Relaxed surfaces of GaMo4S8 (F-43m)

Miller indices refer to the conventional cell with roughly a = 9.7 Å. A slab's termination, or an adsorbate's site, needn't be the most stable one. Unless it was free, the lattice is the bulk crystal's, which may come from another functional.

A (110) slab (3 Ga, 12 Mo and 24 S atoms, net moment 3 μB), relaxed in r2SCAN:
39
Lattice="6.8834 0 0 0.1586 9.7892 0 0 0 25.3086" pbc="T T F"
S 6.933 3.739 7.296
S 0.142 8.27 7.334
Mo 0.104 6.029 7.964
Ga 0.184 9.779 9.102
S 1.865 1.39 9.175
S 5.091 1.41 9.177
S 5.111 6.15 9.244
Mo 1.375 3.822 9.276
Mo 5.633 3.82 9.295
S 1.948 6.134 9.282
Mo 6.956 5.903 10.688
S 3.505 3.559 10.768
S 3.55 8.497 10.767
S 7.001 8.486 11.06
Mo 3.484 0.996 11.19
S 0.074 3.589 11.151
S 1.684 1.287 12.654
S 5.283 1.341 12.654
Ga 3.514 4.877 12.654
S 1.677 6.226 12.654
S 5.35 6.239 12.654
Mo 2.17 8.784 12.654
Mo 4.938 8.842 12.654
Mo 3.484 0.996 14.118
S 0.074 3.589 14.158
S 7.001 8.486 14.248
S 3.505 3.559 14.541
S 3.55 8.497 14.541
Mo 6.956 5.903 14.621
Mo 1.375 3.822 16.033
Mo 5.633 3.82 16.013
S 1.948 6.134 16.027
S 1.865 1.39 16.133
S 5.091 1.41 16.131
S 5.111 6.15 16.065
Ga 0.184 9.779 16.207
Mo 0.104 6.029 17.345
S 6.933 3.739 18.012
S 0.142 8.27 17.974

A (110) slab with C added as an adsorbate (1 C, 3 Ga, 12 Mo and 24 S atoms, net moment 3 μB), relaxed in r2SCAN with the first 28 atoms held:
40
Lattice="6.8834 0 0 0.1586 9.7892 0 0 0 25.3086" pbc="T T F"
S 6.933 3.739 6.046
S 0.142 8.27 6.084
Mo 0.104 6.029 6.714
S 1.865 1.39 7.925
S 5.091 1.41 7.927
Ga 0.184 9.779 7.852
Mo 1.375 3.822 8.026
Mo 5.633 3.82 8.045
S 1.948 6.134 8.032
S 5.111 6.15 7.994
Mo 6.956 5.903 9.438
S 3.505 3.559 9.518
S 3.55 8.497 9.517
S 7.001 8.486 9.81
Mo 3.484 0.996 9.94
S 0.074 3.589 9.901
S 1.684 1.287 11.404
S 5.283 1.341 11.404
Ga 3.514 4.877 11.404
S 1.677 6.226 11.404
S 5.35 6.239 11.404
Mo 2.17 8.784 11.404
Mo 4.938 8.842 11.404
Mo 3.484 0.996 12.868
S 0.074 3.589 12.908
S 7.001 8.486 12.998
S 3.505 3.559 13.291
S 3.55 8.497 13.291
Mo 6.963 5.898 13.382
S 1.955 6.254 14.735
Mo 1.557 3.881 14.791
Mo 5.456 3.881 14.786
S 5.11 6.272 14.773
Ga 0.024 0.057 14.901
S 1.891 1.333 14.901
S 5.058 1.347 14.922
C 3.512 3.925 15.28
Mo 0.104 6.147 16.02
S 0.071 3.869 16.687
S 0.157 8.318 16.738

A (110) slab with C added as an adsorbate (1 C, 3 Ga, 12 Mo and 24 S atoms, net moment 2.3 μB), relaxed in r2SCAN with the first 28 atoms held:
40
Lattice="6.8834 0 0 0.1586 9.7892 0 0 0 25.3086" pbc="T T F"
S 6.933 3.739 6.046
S 0.142 8.27 6.084
Mo 0.104 6.029 6.714
S 1.865 1.39 7.925
S 5.091 1.41 7.927
Ga 0.184 9.779 7.852
Mo 1.375 3.822 8.026
Mo 5.633 3.82 8.045
S 1.948 6.134 8.032
S 5.111 6.15 7.994
Mo 6.956 5.903 9.438
S 3.505 3.559 9.518
S 3.55 8.497 9.517
S 7.001 8.486 9.81
Mo 3.484 0.996 9.94
S 0.074 3.589 9.901
S 1.684 1.287 11.404
S 5.283 1.341 11.404
Ga 3.514 4.877 11.404
S 1.677 6.226 11.404
S 5.35 6.239 11.404
Mo 2.17 8.784 11.404
Mo 4.938 8.842 11.404
Mo 3.484 0.996 12.868
S 0.074 3.589 12.908
S 7.001 8.486 12.998
S 3.505 3.559 13.291
S 3.55 8.497 13.291
Mo 6.963 5.897 13.346
S 2.026 6.141 14.723
S 5.03 6.161 14.735
Ga 0.02 0.072 14.842
S 1.91 1.373 14.835
S 5.045 1.404 14.838
Mo 1.4 3.842 14.791
Mo 5.62 3.851 14.789
Mo 6.975 6.388 15.927
C 0.076 4.626 16.568
S 0.061 2.984 16.697
S 0.148 8.514 16.772

A (110) slab with C added as an adsorbate (1 C, 3 Ga, 12 Mo and 24 S atoms, net moment 3 μB), relaxed in r2SCAN with the first 28 atoms held:
40
Lattice="6.8834 0 0 0.1586 9.7892 0 0 0 25.3086" pbc="T T F"
S 6.933 3.739 6.046
S 0.142 8.27 6.084
Mo 0.104 6.029 6.714
S 1.865 1.39 7.925
S 5.091 1.41 7.927
Ga 0.184 9.779 7.852
Mo 1.375 3.822 8.026
Mo 5.633 3.82 8.045
S 1.948 6.134 8.032
S 5.111 6.15 7.994
Mo 6.956 5.903 9.438
S 3.505 3.559 9.518
S 3.55 8.497 9.517
S 7.001 8.486 9.81
Mo 3.484 0.996 9.94
S 0.074 3.589 9.901
S 1.684 1.287 11.404
S 5.283 1.341 11.404
Ga 3.514 4.877 11.404
S 1.677 6.226 11.404
S 5.35 6.239 11.404
Mo 2.17 8.784 11.404
Mo 4.938 8.842 11.404
Mo 3.484 0.996 12.868
S 0.074 3.589 12.908
S 7.001 8.486 12.998
S 3.505 3.559 13.291
S 3.55 8.497 13.291
Mo 0.107 5.913 13.373
C 4.97 1.314 14.617
Mo 1.426 3.866 14.731
S 5.004 6.076 14.67
Ga 6.624 0.135 14.795
Mo 5.57 3.796 14.804
S 1.961 6.197 14.827
S 1.726 1.37 14.852
Mo 6.874 6.167 15.985
S 4.728 2.04 16.114
S 6.778 8.344 16.638
S 0.173 3.97 16.766

A (110) slab with C added as an adsorbate (1 C, 3 Ga, 12 Mo and 24 S atoms, net moment 2.9 μB), relaxed in r2SCAN with the first 28 atoms held:
40
Lattice="6.8834 0 0 0.1586 9.7892 0 0 0 25.3086" pbc="T T F"
S 6.933 3.739 6.046
S 0.142 8.27 6.084
Mo 0.104 6.029 6.714
S 1.865 1.39 7.925
S 5.091 1.41 7.927
Ga 0.184 9.779 7.852
Mo 1.375 3.822 8.026
Mo 5.633 3.82 8.045
S 1.948 6.134 8.032
S 5.111 6.15 7.994
Mo 6.956 5.903 9.438
S 3.505 3.559 9.518
S 3.55 8.497 9.517
S 7.001 8.486 9.81
Mo 3.484 0.996 9.94
S 0.074 3.589 9.901
S 1.684 1.287 11.404
S 5.283 1.341 11.404
Ga 3.514 4.877 11.404
S 1.677 6.226 11.404
S 5.35 6.239 11.404
Mo 2.17 8.784 11.404
Mo 4.938 8.842 11.404
Mo 3.484 0.996 12.868
S 0.074 3.589 12.908
S 7.001 8.486 12.998
S 3.505 3.559 13.291
S 3.55 8.497 13.291
Mo 6.92 5.905 13.401
Mo 1.479 3.956 14.67
Mo 5.548 3.757 14.776
S 5.001 6.069 14.809
S 1.901 6.232 14.844
S 4.812 1.334 14.935
Ga 6.739 9.647 15.071
S 1.252 1.561 15.811
C 0.307 3.025 15.983
Mo 6.873 5.915 16.064
S 6.819 8.15 16.781
S 6.254 3.816 17.212

A (110) slab (3 Ga, 12 Mo and 24 S atoms, net moment 3 μB), relaxed in r2SCAN with the first 28 atoms held:
39
Lattice="6.8834 0 0 0.1586 9.7892 0 0 0 25.3086" pbc="T T F"
S 6.933 3.739 6.046
S 0.142 8.27 6.084
Mo 0.104 6.029 6.714
S 1.865 1.39 7.925
S 5.091 1.41 7.927
Ga 0.184 9.779 7.852
Mo 1.375 3.822 8.026
Mo 5.633 3.82 8.045
S 1.948 6.134 8.032
S 5.111 6.15 7.994
Mo 6.956 5.903 9.438
S 3.505 3.559 9.518
S 3.55 8.497 9.517
S 7.001 8.486 9.81
Mo 3.484 0.996 9.94
S 0.074 3.589 9.901
S 1.684 1.287 11.404
S 5.283 1.341 11.404
Ga 3.514 4.877 11.404
S 1.677 6.226 11.404
S 5.35 6.239 11.404
Mo 2.17 8.784 11.404
Mo 4.938 8.842 11.404
Mo 3.484 0.996 12.868
S 0.074 3.589 12.908
S 7.001 8.486 12.998
S 3.505 3.559 13.291
S 3.55 8.497 13.291
Mo 6.936 5.912 13.379
Mo 5.59 3.815 14.72
S 1.993 6.127 14.701
Mo 1.415 3.831 14.767
S 1.874 1.393 14.875
S 5.101 1.395 14.883
S 5.08 6.144 14.856
Ga 0.207 9.772 14.965
Mo 0.159 6.02 16.023
S 6.917 3.736 16.69
S 0.203 8.253 16.714

A (110) slab with C added as an adsorbate (1 C, 3 Ga, 12 Mo and 24 S atoms, net moment 1 μB), relaxed in HSE06+D4 with the first 28 atoms held:
40
Lattice="6.8834 0 0 0.1586 9.7892 0 0 0 25.3086" pbc="T T F"
S 6.933 3.739 6.046
S 0.142 8.27 6.084
Mo 0.104 6.029 6.714
S 1.865 1.39 7.925
S 5.091 1.41 7.927
Ga 0.184 9.779 7.852
Mo 1.375 3.822 8.026
Mo 5.633 3.82 8.045
S 1.948 6.134 8.032
S 5.111 6.15 7.994
Mo 6.956 5.903 9.438
S 3.505 3.559 9.518
S 3.55 8.497 9.517
S 7.001 8.486 9.81
Mo 3.484 0.996 9.94
S 0.074 3.589 9.901
S 1.684 1.287 11.404
S 5.283 1.341 11.404
Ga 3.514 4.877 11.404
S 1.677 6.226 11.404
S 5.35 6.239 11.404
Mo 2.17 8.784 11.404
Mo 4.938 8.842 11.404
Mo 3.484 0.996 12.868
S 0.074 3.589 12.908
S 7.001 8.486 12.998
S 3.505 3.559 13.291
S 3.55 8.497 13.291
Mo 6.964 5.886 13.315
S 2.013 6.137 14.658
S 5.046 6.16 14.675
Ga 0.027 0.086 14.801
S 1.906 1.408 14.775
S 5.062 1.437 14.777
Mo 1.402 3.847 14.754
Mo 5.623 3.858 14.751
Mo 6.979 6.38 15.872
C 0.081 4.623 16.497
S 0.061 2.98 16.605
S 0.153 8.495 16.708
